Relaxed surfaces of Gd2W4O15 (P21/c)

Miller indices refer to the conventional cell with roughly a = 6.9 Å, b = 9.9 Å, c = 10.9 Å, beta = 105.7°. A slab's termination, or an adsorbate's site, needn't be the most stable one. Unless it was free, the lattice is the bulk crystal's, which may come from another functional.

A (100) slab with CO added as an adsorbate (1 C, 8 Gd, 61 O and 16 W atoms), relaxed in r2SCAN+U with the first 25 atoms held:
86
Lattice="9.7589 0 0 0 10.7764 0 0 0 28.4344" pbc="T T F"
O 0.057 1.306 6.723
O 4.387 8.332 6.777
O 0.866 9.321 6.856
O 2.01 6.674 6.975
O 2.898 0.824 7.124
W 1.208 0.218 7.379
W 3.308 7.518 7.828
O 6.17 3.53 7.943
O 8.085 8.795 8.047
O 6.161 0.263 8.096
O 8.307 5.611 8.092
Gd 0.059 7.328 8.181
Gd 4.565 1.866 8.328
O 3.152 3.563 8.94
O 4.197 6.45 8.944
O 2.261 8.642 8.949
W 7.376 4.349 8.97
W 7.019 9.805 9.048
O 1.013 0.245 9.22
O 1.237 5.697 9.48
O 8.5 3.125 9.607
O 5.833 8.73 9.82
O 3.709 0.265 9.905
W 2.291 4.468 10.203
W 2.539 9.861 10.412
O 6.544 5.179 10.313
O 8.012 10.632 10.276
O 5.403 2.24 10.459
O 9.513 7.859 10.484
Gd 9.515 1.528 10.957
O 1.313 3.238 11.036
Gd 5.151 6.908 11.044
O 3.424 8.649 11.325
O 3.44 5.227 11.376
O 1.365 10.526 11.614
O 7.2 7.499 11.992
O 7.592 2.039 12.074
W 8.949 7.583 12.144
W 5.828 2.024 12.16
O 5.14 0.464 12.604
O 9.681 6.046 12.607
O 4.81 3.473 12.864
O 9.679 9.018 13.08
O 0.258 1.251 13.333
O 4.808 6.443 13.329
W 4.072 4.908 13.797
W 0.949 10.469 13.773
O 2.321 4.994 13.939
O 2.713 10.456 13.858
O 6.251 1.956 14.331
O 8.3 3.84 14.632
O 8.312 7.25 14.562
Gd 0.274 5.574 14.889
O 6.189 9.24 14.908
Gd 4.641 0.182 14.971
W 7.413 2.625 15.54
O 4.626 4.638 15.456
O 0.531 10.249 15.475
O 3.144 1.859 15.64
O 1.647 7.326 15.597
W 7.171 8.015 15.741
O 8.589 1.448 16.043
O 0.98 3.765 16.121
O 3.611 9.374 16.32
O 6.127 6.791 16.486
O 5.897 1.457 16.733
W 2.162 2.677 16.88
W 2.484 8.147 16.943
O 7.132 3.843 17.007
O 9.091 6.024 16.995
O 8.043 8.925 16.993
Gd 9.457 10.619 17.601
O 1.302 1.44 17.826
Gd 4.943 5.175 17.803
O 3.413 6.882 17.811
O 3.242 3.662 17.892
O 1.287 8.952 17.991
W 8.206 4.954 18.113
W 6.105 1.46 18.574
O 7.792 0.85 18.826
O 6.935 5.81 18.993
O 5.791 3.124 19.133
O 9.295 4.131 19.148
O 4.954 0.374 19.237
C 4.253 5.25 20.443
O 4.032 5.156 21.538

A (100) slab with CO added as an adsorbate (1 C, 8 Gd, 61 O and 16 W atoms), relaxed in r2SCAN+U with the first 25 atoms held:
86
Lattice="9.7589 0 0 0 10.7764 0 0 0 28.4344" pbc="T T F"
O 0.057 1.306 6.723
O 4.387 8.332 6.777
O 0.866 9.321 6.856
O 2.01 6.674 6.975
O 2.898 0.824 7.124
W 1.208 0.218 7.379
W 3.308 7.518 7.828
O 6.17 3.53 7.943
O 8.085 8.795 8.047
O 6.161 0.263 8.096
O 8.307 5.611 8.092
Gd 0.059 7.328 8.181
Gd 4.565 1.866 8.328
O 3.152 3.563 8.94
O 4.197 6.45 8.944
O 2.261 8.642 8.949
W 7.376 4.349 8.97
W 7.019 9.805 9.048
O 1.013 0.245 9.22
O 1.237 5.697 9.48
O 8.5 3.125 9.607
O 5.833 8.73 9.82
O 3.709 0.265 9.905
W 2.291 4.468 10.203
W 2.539 9.861 10.412
O 6.544 5.18 10.313
O 8.013 10.629 10.275
O 5.405 2.237 10.454
O 9.511 7.862 10.485
Gd 9.519 1.523 10.958
O 1.313 3.239 11.035
Gd 5.152 6.91 11.041
O 3.424 8.647 11.323
O 3.439 5.225 11.382
O 1.37 10.529 11.615
O 7.2 7.5 11.994
O 7.593 2.026 12.066
W 8.949 7.587 12.145
W 5.829 2.013 12.154
O 5.132 0.455 12.593
O 9.683 6.05 12.605
O 4.81 3.465 12.851
O 9.675 9.025 13.08
O 0.257 1.252 13.336
O 4.803 6.442 13.322
W 4.072 4.903 13.779
W 0.941 10.469 13.788
O 2.324 4.982 13.941
O 2.706 10.443 13.866
O 6.252 1.945 14.314
O 8.293 3.838 14.615
O 8.323 7.266 14.559
Gd 0.271 5.577 14.884
O 6.204 9.259 14.901
Gd 4.632 0.182 14.965
O 4.644 4.625 15.436
W 7.406 2.626 15.527
O 0.52 10.258 15.488
O 3.124 1.862 15.621
O 1.673 7.303 15.592
W 7.176 8.027 15.736
O 8.57 1.449 16.05
O 0.942 3.754 16.099
O 3.631 9.357 16.318
O 6.119 6.795 16.45
O 5.857 1.492 16.71
W 2.139 2.682 16.857
W 2.505 8.127 16.94
O 7.132 3.851 16.993
O 9.09 6.032 16.992
O 8.033 8.923 17.008
Gd 4.945 5.158 17.737
Gd 9.439 10.621 17.651
O 1.292 1.45 17.82
O 3.43 6.865 17.824
O 3.208 3.693 17.854
O 1.298 8.931 17.97
W 8.192 4.969 18.105
W 6.042 1.52 18.551
O 7.726 0.913 18.812
O 6.901 5.823 18.957
O 5.713 3.193 19.085
O 4.887 0.436 19.211
O 9.262 4.147 19.162
C 0.381 10.694 20.328
O 0.694 0.056 21.395

A (100) slab with H2O added as an adsorbate (8 Gd, 2 H, 61 O and 16 W atoms), relaxed in r2SCAN+U with the first 25 atoms held:
87
Lattice="9.7589 0 0 0 10.7764 0 0 0 28.4344" pbc="T T F"
O 0.057 1.306 6.723
O 4.387 8.332 6.777
O 0.866 9.321 6.856
O 2.01 6.674 6.975
O 2.898 0.824 7.124
W 1.208 0.218 7.379
W 3.308 7.518 7.828
O 6.17 3.53 7.943
O 8.085 8.795 8.047
O 6.161 0.263 8.096
O 8.307 5.611 8.092
Gd 0.059 7.328 8.181
Gd 4.565 1.866 8.328
O 3.152 3.563 8.94
O 4.197 6.45 8.944
O 2.261 8.642 8.949
W 7.376 4.349 8.97
W 7.019 9.805 9.048
O 1.013 0.245 9.22
O 1.237 5.697 9.48
O 8.5 3.125 9.607
O 5.833 8.73 9.82
O 3.709 0.265 9.905
W 2.291 4.468 10.203
W 2.539 9.861 10.412
O 6.544 5.181 10.312
O 8.014 10.628 10.275
O 5.409 2.238 10.452
O 9.508 7.856 10.483
Gd 9.521 1.521 10.961
O 1.313 3.239 11.034
Gd 5.152 6.911 11.041
O 3.424 8.646 11.322
O 3.442 5.22 11.384
O 1.366 10.525 11.613
O 7.199 7.495 12
O 7.596 2.022 12.066
W 8.948 7.582 12.144
W 5.832 2.01 12.152
O 5.127 0.454 12.585
O 9.683 6.047 12.608
O 4.826 3.468 12.852
O 9.667 9.02 13.08
O 0.26 1.246 13.339
O 4.795 6.446 13.321
W 4.071 4.902 13.774
W 0.937 10.459 13.792
O 2.322 4.971 13.936
O 2.703 10.417 13.864
O 6.258 1.922 14.314
O 8.284 3.829 14.625
O 8.328 7.253 14.576
Gd 4.632 0.168 14.948
Gd 0.27 5.567 14.888
O 6.213 9.256 14.894
O 4.645 4.628 15.431
W 7.399 2.614 15.534
O 0.516 10.25 15.489
O 3.136 1.863 15.575
O 1.677 7.294 15.586
W 7.175 8.023 15.739
O 8.566 1.445 16.067
O 0.944 3.74 16.086
O 3.647 9.344 16.312
O 6.115 6.793 16.452
O 5.846 1.497 16.715
W 2.153 2.668 16.825
W 2.515 8.117 16.932
O 7.123 3.846 17.001
O 9.11 5.999 17.014
O 8.028 8.913 17.017
Gd 4.948 5.155 17.73
Gd 9.429 10.607 17.674
O 1.324 1.425 17.785
O 3.221 3.675 17.83
O 3.433 6.855 17.825
O 1.32 8.929 17.964
W 8.195 4.945 18.119
W 6.022 1.53 18.557
O 7.706 0.941 18.836
O 6.907 5.813 18.962
O 5.696 3.2 19.099
O 4.865 0.446 19.222
O 9.242 4.094 19.181
O 0.264 10.626 20.034
H 1.218 10.673 20.173
H 9.636 0.625 20.453

A (100) slab with H2O added as an adsorbate (8 Gd, 2 H, 61 O and 16 W atoms), relaxed in r2SCAN+U with the first 25 atoms held:
87
Lattice="9.7589 0 0 0 10.7764 0 0 0 28.4344" pbc="T T F"
O 0.057 1.306 6.723
O 4.387 8.332 6.777
O 0.866 9.321 6.856
O 2.01 6.674 6.975
O 2.898 0.824 7.124
W 1.208 0.218 7.379
W 3.308 7.518 7.828
O 6.17 3.53 7.943
O 8.085 8.795 8.047
O 6.161 0.263 8.096
O 8.307 5.611 8.092
Gd 0.059 7.328 8.181
Gd 4.565 1.866 8.328
O 3.152 3.563 8.94
O 4.197 6.45 8.944
O 2.261 8.642 8.949
W 7.376 4.349 8.97
W 7.019 9.805 9.048
O 1.013 0.245 9.22
O 1.237 5.697 9.48
O 8.5 3.125 9.607
O 5.833 8.73 9.82
O 3.709 0.265 9.905
W 2.291 4.468 10.203
W 2.539 9.861 10.412
O 6.544 5.179 10.312
O 8.007 10.637 10.276
O 5.414 2.245 10.469
O 9.508 7.845 10.488
Gd 9.51 1.528 10.962
O 1.313 3.237 11.034
Gd 5.151 6.91 11.042
O 3.423 8.65 11.325
O 3.445 5.22 11.377
O 1.351 10.519 11.604
O 7.195 7.499 11.987
O 7.598 2.06 12.101
W 8.944 7.562 12.147
W 5.833 2.035 12.171
O 5.149 0.469 12.602
O 9.657 6.01 12.594
O 4.828 3.484 12.88
O 9.687 8.995 13.08
O 0.267 1.24 13.331
O 4.782 6.466 13.32
W 4.053 4.926 13.783
O 2.722 10.424 13.821
W 0.958 10.452 13.758
O 2.3 4.998 13.914
O 6.236 1.928 14.374
O 8.304 7.22 14.529
O 8.209 3.848 14.796
Gd 4.645 0.155 14.949
Gd 0.235 5.526 14.884
O 6.225 9.251 14.892
O 4.592 4.68 15.448
O 0.564 10.232 15.467
O 3.161 1.839 15.564
W 7.338 2.575 15.649
O 1.583 7.304 15.597
W 7.191 8.011 15.718
O 8.571 1.435 16.101
O 1.035 3.766 16.122
O 3.58 9.348 16.271
O 6.114 6.827 16.485
O 5.893 1.382 16.8
W 2.221 2.654 16.838
W 2.442 8.145 16.913
O 9.019 5.949 16.971
O 8.102 8.895 16.95
O 7.013 3.76 17.156
Gd 9.506 10.595 17.599
O 1.366 1.421 17.794
O 3.349 3.595 17.838
Gd 4.901 5.294 17.788
O 3.358 6.889 17.802
O 1.283 8.941 18.003
W 8.167 4.906 18.139
W 6.117 1.147 18.646
O 7.815 0.564 18.867
O 6.909 5.777 19.015
O 9.28 4.107 19.17
O 4.984 10.738 19.157
O 5.842 2.666 19.492
O 4.442 4.835 20.117
H 4.941 3.984 20.19
H 3.528 4.609 20.315

A (100) slab with H2O added as an adsorbate (8 Gd, 2 H, 61 O and 16 W atoms), relaxed in r2SCAN+U with the first 25 atoms held:
87
Lattice="9.7589 0 0 0 10.7764 0 0 0 28.4344" pbc="T T F"
O 0.057 1.306 6.723
O 4.387 8.332 6.777
O 0.866 9.321 6.856
O 2.01 6.674 6.975
O 2.898 0.824 7.124
W 1.208 0.218 7.379
W 3.308 7.518 7.828
O 6.17 3.53 7.943
O 8.085 8.795 8.047
O 6.161 0.263 8.096
O 8.307 5.611 8.092
Gd 0.059 7.328 8.181
Gd 4.565 1.866 8.328
O 3.152 3.563 8.94
O 4.197 6.45 8.944
O 2.261 8.642 8.949
W 7.376 4.349 8.97
W 7.019 9.805 9.048
O 1.013 0.245 9.22
O 1.237 5.697 9.48
O 8.5 3.125 9.607
O 5.833 8.73 9.82
O 3.709 0.265 9.905
W 2.291 4.468 10.203
W 2.539 9.861 10.412
O 6.544 5.18 10.312
O 8.013 10.629 10.276
O 5.41 2.237 10.451
O 9.509 7.861 10.483
Gd 9.52 1.522 10.96
O 1.313 3.24 11.034
Gd 5.151 6.911 11.04
O 3.425 8.646 11.322
O 3.439 5.224 11.384
O 1.368 10.526 11.615
O 7.198 7.499 11.997
O 7.594 2.025 12.07
W 8.947 7.588 12.143
W 5.83 2.013 12.152
O 5.13 0.456 12.589
O 9.682 6.053 12.609
O 4.815 3.468 12.847
O 9.665 9.027 13.081
O 0.26 1.251 13.338
O 4.8 6.445 13.321
W 4.072 4.904 13.774
W 0.937 10.466 13.792
O 2.325 4.984 13.945
O 2.703 10.427 13.865
O 6.247 1.939 14.317
O 8.277 3.841 14.626
O 8.322 7.264 14.571
Gd 0.266 5.58 14.887
O 6.207 9.265 14.894
Gd 4.628 0.181 14.952
O 4.652 4.625 15.429
W 7.393 2.627 15.535
O 0.517 10.257 15.492
O 3.123 1.87 15.585
O 1.668 7.308 15.593
W 7.17 8.032 15.736
O 8.556 1.451 16.059
O 0.931 3.751 16.088
O 3.643 9.355 16.313
O 6.11 6.801 16.446
O 5.837 1.504 16.72
W 2.139 2.68 16.829
W 2.51 8.131 16.935
O 7.126 3.849 17.009
O 9.097 6.02 17.007
O 8.022 8.923 17.015
Gd 4.94 5.164 17.725
Gd 9.425 10.616 17.671
O 1.304 1.444 17.792
O 3.206 3.69 17.831
O 3.43 6.868 17.826
O 1.321 8.947 17.972
W 8.187 4.967 18.118
W 6.016 1.548 18.561
O 7.703 0.967 18.839
O 6.895 5.832 18.956
O 5.684 3.219 19.098
O 4.869 0.463 19.24
O 9.241 4.139 19.19
O 0.177 10.59 20.05
H 1.112 10.586 20.281
H 9.534 0.577 20.48

A (100) slab (8 Gd, 60 O and 16 W atoms), relaxed in r2SCAN+U with the first 25 atoms held:
84
Lattice="9.7589 0 0 0 10.7764 0 0 0 28.4344" pbc="T T F"
O 0.057 1.306 6.723
O 4.387 8.332 6.777
O 0.866 9.321 6.856
O 2.01 6.674 6.975
O 2.898 0.824 7.124
W 1.208 0.218 7.379
W 3.308 7.518 7.828
O 6.17 3.53 7.943
O 8.085 8.795 8.047
O 6.161 0.263 8.096
O 8.307 5.611 8.092
Gd 0.059 7.328 8.181
Gd 4.565 1.866 8.328
O 3.152 3.563 8.94
O 4.197 6.45 8.944
O 2.261 8.642 8.949
W 7.376 4.349 8.97
W 7.019 9.805 9.048
O 1.013 0.245 9.22
O 1.237 5.697 9.48
O 8.5 3.125 9.607
O 5.833 8.73 9.82
O 3.709 0.265 9.905
W 2.291 4.468 10.203
W 2.539 9.861 10.412
O 6.544 5.179 10.313
O 8.013 10.629 10.275
O 5.396 2.24 10.458
O 9.513 7.858 10.484
Gd 9.515 1.527 10.957
O 1.313 3.239 11.035
Gd 5.153 6.91 11.042
O 3.424 8.649 11.324
O 3.439 5.227 11.38
O 1.37 10.53 11.616
O 7.201 7.499 11.991
O 7.587 2.03 12.065
W 8.95 7.583 12.144
W 5.823 2.019 12.158
O 5.133 0.462 12.602
O 9.682 6.047 12.607
O 4.801 3.47 12.859
O 9.684 9.018 13.077
O 0.251 1.251 13.332
O 4.805 6.443 13.324
W 4.066 4.909 13.785
W 0.944 10.471 13.777
O 2.317 4.998 13.937
O 2.708 10.461 13.868
O 6.251 1.961 14.318
O 8.307 3.839 14.607
O 8.317 7.262 14.554
Gd 0.271 5.581 14.892
O 6.193 9.252 14.897
Gd 4.636 0.187 14.98
O 4.625 4.636 15.447
W 7.419 2.632 15.521
O 0.517 10.252 15.477
O 1.663 7.313 15.621
O 3.136 1.863 15.654
W 7.169 8.023 15.73
O 8.588 1.454 16.038
O 0.96 3.763 16.11
O 3.62 9.365 16.328
O 6.115 6.794 16.453
O 5.892 1.465 16.716
W 2.143 2.686 16.884
O 7.128 3.86 16.973
O 9.078 6.034 16.991
W 2.495 8.142 16.964
O 8.032 8.928 16.992
Gd 9.443 10.626 17.608
Gd 4.938 5.164 17.75
O 1.283 1.451 17.833
O 3.426 6.879 17.841
O 3.209 3.694 17.887
O 1.29 8.96 17.992
W 8.182 4.968 18.104
W 6.087 1.493 18.557
O 7.774 0.881 18.814
O 6.89 5.818 18.96
O 5.756 3.171 19.074
O 9.257 4.141 19.149
O 4.928 0.415 19.215
